Relaxed structures: I4/mcm Ta2B(001) on F-43m BN(100)

2 cells of Ta2B(001) on 10 of BN(100), with [110] along [02-1]; the film is strained by −1.0% and −1.0% in the plane and +0.9% along its normal. The learned potential PET-MAD placed the film on the substrate, for up to three pairs of terminations. DFT then relaxed up to 6 Å on each side of the interface, with the rest of the substrate held and the rest of the film rigid, and the same atoms of each slab alone.

The strained slab of I4/mcm Ta2B(001) alone (20 B and 40 Ta atoms), relaxed in r2SCAN+rVV10:
60
Lattice="-2.5531 7.6592 0 -7.6592 -2.5531 0 0 0 24" pbc="T T F"
Ta -6.384 -0.433 6.797
Ta -0.847 -0.008 6.797
Ta -3.825 0.424 6.797
Ta -5.953 2.545 6.797
Ta -1.704 2.552 6.797
Ta -8.931 2.977 6.797
Ta -3.831 4.673 6.797
Ta -6.81 5.105 6.797
B -7.658 1.272 7.958
B -3.828 2.548 7.964
B -8.934 5.101 7.964
B -5.104 6.378 7.958
Ta -4.673 -1.298 9.217
Ta -7.641 -0.85 9.217
Ta -2.568 0.84 9.217
Ta -5.536 1.288 9.217
Ta -7.674 3.393 9.217
Ta -2.119 3.808 9.217
Ta -5.088 4.257 9.217
Ta -2.983 6.394 9.217
B -7.657 1.272 10.414
B -3.828 2.548 10.409
B -8.934 5.101 10.409
B -5.104 6.378 10.414
Ta -6.38 -0.43 11.656
Ta -0.849 -0.004 11.655
Ta -3.829 0.421 11.656
Ta -5.955 2.55 11.655
Ta -1.7 2.547 11.656
Ta -8.935 2.974 11.656
Ta -3.827 4.676 11.655
Ta -6.806 5.1 11.656
B -7.657 1.271 12.835
B -3.828 2.548 12.836
B -8.934 5.101 12.836
B -5.104 6.377 12.835
Ta -4.674 -1.295 14.099
Ta -7.644 -0.851 14.098
Ta -2.566 0.842 14.1
Ta -5.535 1.288 14.098
Ta -7.672 3.395 14.1
Ta -2.121 3.811 14.099
Ta -5.09 4.256 14.098
Ta -2.982 6.394 14.098
B -7.656 1.272 15.362
B -3.827 2.548 15.362
B -8.933 5.101 15.362
B -5.103 6.378 15.362
Ta -6.4 -0.437 16.556
Ta -0.841 -0.025 16.557
Ta -3.803 0.429 16.559
Ta -5.947 2.528 16.557
Ta -1.707 2.571 16.557
Ta -8.91 2.983 16.559
Ta -3.847 4.669 16.556
Ta -6.814 5.124 16.557
B -7.656 1.269 17.204
B -3.826 2.549 17.208
B -8.932 5.102 17.208
B -5.103 6.375 17.204

The interface (100 B, 80 N and 40 Ta atoms), relaxed in r2SCAN+rVV10:
220
Lattice="-2.5531 7.6592 0 -7.6592 -2.5531 0 0 0 40.32" pbc="T T F"
N -5.109 -1.272 7.024
N -7.662 1.281 7.024
N -2.555 1.281 7.024
N -5.109 3.834 7.024
N -2.556 6.387 7.024
B -6.102 -1.276 7.977
B -4.116 -1.275 7.977
B -8.655 1.277 7.977
B -6.669 1.278 7.977
B -3.549 1.277 7.977
B -1.563 1.278 7.977
B -9.222 3.831 7.977
B -6.102 3.83 7.977
B -4.116 3.831 7.977
B -3.549 6.383 7.977
N -6.384 0 8.802
N -3.83 0 8.802
N -1.278 0 8.802
N -8.937 2.553 8.802
N -6.383 2.553 8.802
N -3.831 2.553 8.802
N -1.277 2.553 8.802
N -8.936 5.106 8.802
N -6.384 5.106 8.802
N -3.83 5.106 8.802
B -7.659 -2.532 9.726
B -7.659 -0.02 9.727
B -5.106 0.021 9.726
B -2.553 -0.02 9.727
B -5.106 2.533 9.727
B -7.659 2.574 9.726
B -2.553 2.574 9.726
B -7.659 5.086 9.727
B -5.106 5.127 9.726
B -2.553 5.086 9.727
N -7.66 -1.277 10.617
N -5.107 -1.276 10.607
N -7.66 1.277 10.607
N -5.107 1.276 10.617
N -2.554 1.277 10.607
N -7.66 3.829 10.617
N -5.107 3.83 10.607
N -2.554 3.829 10.617
N -5.107 6.383 10.617
N -2.554 6.383 10.607
B -6.383 -1.276 11.516
B -3.83 -1.276 11.516
B -6.383 1.276 11.516
B -3.83 1.276 11.516
B -1.276 1.277 11.516
B -8.936 3.83 11.516
B -6.383 3.83 11.516
B -3.83 3.83 11.516
B -1.276 3.83 11.516
B -3.83 6.383 11.516
N -6.383 0 12.419
N -3.83 0 12.419
N -1.276 0 12.419
N -8.936 2.553 12.419
N -6.383 2.553 12.419
N -3.83 2.553 12.419
N -1.276 2.553 12.419
N -8.936 5.106 12.419
N -6.383 5.106 12.419
N -3.83 5.106 12.419
B -7.659 0 13.322
B -5.106 0 13.322
B -2.553 0 13.322
B 0 0 13.322
B -7.659 2.553 13.322
B -5.106 2.553 13.322
B -2.553 2.553 13.322
B -7.659 5.106 13.322
B -5.106 5.106 13.322
B -2.553 5.106 13.322
N -7.659 -1.276 14.224
N -5.106 -1.276 14.224
N -7.659 1.276 14.224
N -5.106 1.277 14.224
N -2.553 1.276 14.224
N -7.659 3.83 14.224
N -5.106 3.83 14.224
N -2.553 3.83 14.224
N -5.106 6.383 14.224
N -2.553 6.383 14.224
B -6.383 -1.276 15.127
B -3.83 -1.276 15.127
B -6.383 1.276 15.127
B -3.83 1.276 15.127
B -1.276 1.277 15.127
B -8.936 3.83 15.127
B -6.383 3.83 15.127
B -3.83 3.83 15.127
B -1.276 3.83 15.127
B -3.83 6.383 15.127
N -6.383 0 16.03
N -3.83 0 16.03
N -1.276 0 16.03
N -8.936 2.553 16.03
N -6.383 2.553 16.03
N -3.83 2.553 16.03
N -1.276 2.553 16.03
N -8.936 5.106 16.03
N -6.383 5.106 16.03
N -3.83 5.106 16.03
B -7.659 0 16.932
B -5.106 0 16.932
B -2.553 0 16.932
B 0 0 16.932
B -7.659 2.553 16.932
B -5.106 2.553 16.932
B -2.553 2.553 16.932
B -7.659 5.106 16.932
B -5.106 5.106 16.932
B -2.553 5.106 16.932
N -7.659 -1.285 17.827
N -5.102 -1.282 17.836
N -7.666 1.289 17.808
N -5.092 1.28 17.807
N -2.551 1.266 17.835
N -7.668 3.833 17.848
N -5.106 3.829 17.835
N -2.571 3.833 17.823
N -5.099 6.379 17.861
N -2.555 6.386 17.858
B -6.386 -1.264 18.72
B -6.36 1.306 18.675
B -3.833 1.26 18.73
B -1.27 1.275 18.727
B -6.376 3.822 18.745
B -1.302 3.855 18.687
B -8.952 3.839 18.768
B -3.846 3.824 18.752
B -6.377 6.354 18.755
B -3.814 6.373 18.79
N -6.379 0.053 19.536
N -8.948 2.545 19.646
N -6.373 2.54 19.607
N -3.85 2.495 19.646
N -1.289 2.58 19.558
N -3.842 -0.021 19.659
N -1.262 0.035 19.714
N -8.943 5.148 19.696
N -6.38 5.077 19.656
N -3.812 5.067 19.697
B -7.658 0.242 20.378
B -2.558 2.6 20.413
B -5.15 0.025 20.45
B -7.651 2.489 20.469
B -7.651 5.029 20.548
B -7.636 -2.344 20.602
B -2.584 -0.066 20.569
B -5.149 2.442 20.634
B -2.508 4.976 20.61
B -5.1 5.083 20.621
N -7.541 -0.819 21.325
N -5.238 1.089 21.448
N -2.486 3.638 21.39
N -7.687 3.763 21.404
N -5.126 6.336 21.406
B -5.135 3.625 21.911
B -7.78 -1.832 22.294
Ta -5.968 -0.486 22.817
Ta -6.851 2.219 22.769
Ta -1.26 2.659 22.82
Ta -6.486 5.215 22.795
Ta -3.878 1.775 22.899
Ta -9.114 4.144 22.871
Ta -3.389 4.755 22.873
Ta -1.925 -0.305 22.998
B -5.187 3.495 23.878
B -7.697 -1.677 24.041
B -8.953 2.146 24.111
B -3.927 -0.344 24.166
Ta -5.611 -1.662 25.342
Ta -7.71 0.426 25.312
Ta -5.178 1.387 25.281
Ta -7.264 3.455 25.288
Ta -3.078 3.474 25.303
Ta -5.191 5.553 25.299
Ta -2.169 0.936 25.395
Ta -2.627 6.475 25.355
B -3.907 -0.361 26.44
B -8.99 2.172 26.43
B -5.172 3.457 26.638
B -7.716 -1.644 26.656
Ta -6.02 -0.374 27.763
Ta -1.765 -0.369 27.763
Ta -3.894 1.755 27.763
Ta -6.872 2.184 27.763
Ta -1.338 2.608 27.763
Ta -9 4.308 27.763
Ta -3.466 4.732 27.763
Ta -6.444 5.161 27.763
B -7.722 -1.651 28.9
B -5.169 3.455 28.9
B -3.892 -0.374 29.035
B -8.999 2.179 29.035
Ta -5.619 -1.634 30.223
Ta -7.737 0.453 30.224
Ta -2.165 0.89 30.223
Ta -5.156 1.354 30.223
Ta -7.271 3.443 30.223
Ta -3.066 3.473 30.223
Ta -5.184 5.56 30.224
Ta -2.603 6.46 30.223
B -3.892 -0.374 31.374
B -8.998 2.179 31.374
B -7.72 -1.65 31.523
B -5.167 3.456 31.523
Ta -5.987 -0.382 32.66
Ta -1.797 -0.363 32.66
Ta -3.9 1.725 32.66
Ta -6.903 2.19 32.66
Ta -1.329 2.64 32.662
Ta -9.006 4.278 32.66
Ta -3.434 4.724 32.66
Ta -6.435 5.194 32.662
B -7.722 -1.651 33.298
B -5.169 3.455 33.298

The strained slab of I4/mcm Ta2B(001) alone (20 B and 40 Ta atoms), relaxed in r2SCAN+rVV10:
60
Lattice="-2.5531 7.6592 0 -7.6592 -2.5531 0 0 0 25.6" pbc="T T F"
B -7.717 -1.611 7.238
B -5.164 3.495 7.238
Ta -5.972 -0.35 7.928
Ta -1.802 -0.318 7.928
Ta -3.903 1.751 7.928
Ta -6.908 2.235 7.928
Ta -1.318 2.687 7.928
Ta -9.009 4.304 7.928
Ta -3.419 4.756 7.928
Ta -6.424 5.24 7.928
B -7.717 -1.611 9.032
B -5.164 3.495 9.032
B -3.887 -0.334 9.276
B -8.993 2.219 9.276
Ta -5.63 -1.618 10.372
Ta -7.71 0.476 10.372
Ta -2.145 0.949 10.372
Ta -5.17 1.408 10.372
Ta -7.251 3.502 10.372
Ta -3.077 3.489 10.372
Ta -5.157 5.582 10.372
Ta -2.617 6.514 10.372
B -3.887 -0.334 11.431
B -8.993 2.219 11.431
B -7.717 -1.611 11.687
B -5.164 3.495 11.687
Ta -6.014 -0.336 12.803
Ta -1.76 -0.332 12.803
Ta -3.889 1.792 12.803
Ta -6.866 2.221 12.803
Ta -1.333 2.646 12.803
Ta -8.995 4.345 12.803
Ta -3.461 4.77 12.803
Ta -6.439 5.199 12.803
B -7.716 -1.613 13.939
B -5.163 3.493 13.939
B -3.887 -0.336 14.075
B -8.993 2.217 14.075
Ta -5.614 -1.596 15.262
Ta -7.732 0.491 15.264
Ta -2.16 0.927 15.263
Ta -5.151 1.392 15.263
Ta -7.266 3.48 15.263
Ta -3.061 3.51 15.262
Ta -5.179 5.597 15.264
Ta -2.597 6.498 15.263
B -3.886 -0.336 16.414
B -8.992 2.217 16.414
B -7.715 -1.612 16.562
B -5.162 3.494 16.562
Ta -5.982 -0.344 17.7
Ta -1.792 -0.325 17.7
Ta -3.895 1.763 17.699
Ta -6.898 2.228 17.7
Ta -1.323 2.678 17.702
Ta -9.001 4.316 17.699
Ta -3.429 4.762 17.7
Ta -6.43 5.231 17.702
B -7.717 -1.613 18.338
B -5.164 3.493 18.338
